Relaxed structures: Mg3BiPAs2

In Mg3BiPAs2, every Mg atom was replaced by Ca, Zn or Cd. Each began in the structure of Mg3BiPAs2, and the atoms and the lattice relaxed within its symmetry.

Mg3BiPAs2 (P-6m2), unstable to distortion according to a learned potential, relaxed in PBEsol (VASP):
{"group": "P-6m2", "cell": {"a": 4.662, "c": 10.868}, "sites": [["As", "2i", "2/3", "1/3", 0.274], ["Bi", "1e", "2/3", "1/3", 0], ["Mg", "1f", "2/3", "1/3", 0.5], ["Mg", "2g", 0, 0, 0.2417], ["P", "1a", 0, 0, 0]]}

Zn3BiPAs2 (P-6m2), unstable to distortion according to a learned potential, relaxed in PBEsol (VASP):
{"group": "P-6m2", "cell": {"a": 4.51, "c": 10.431}, "sites": [["As", "2i", "2/3", "1/3", 0.2789], ["Bi", "1e", "2/3", "1/3", 0], ["P", "1a", 0, 0, 0], ["Zn", "1f", "2/3", "1/3", 0.5], ["Zn", "2g", 0, 0, 0.2434]]}

Cd3BiPAs2 (P-6m2), unstable to distortion according to a learned potential, relaxed in PBEsol (VASP):
{"group": "P-6m2", "cell": {"a": 4.676, "c": 10.995}, "sites": [["As", "2i", "2/3", "1/3", 0.2726], ["Bi", "1e", "2/3", "1/3", 0], ["Cd", "1f", "2/3", "1/3", 0.5], ["Cd", "2g", 0, 0, 0.2475], ["P", "1a", 0, 0, 0]]}

Cd3BiPAs2 (P-6m2), held on the lattice of Mg3BiPAs2, relaxed in PBEsol (VASP):
{"group": "P-6m2", "cell": {"a": 4.644, "c": 10.918}, "sites": [["As", "2i", "2/3", "1/3", 0.2723], ["Bi", "1e", "2/3", "1/3", 0], ["Cd", "1f", "2/3", "1/3", 0.5], ["Cd", "2g", 0, 0, 0.2486], ["P", "1a", 0, 0, 0]]}
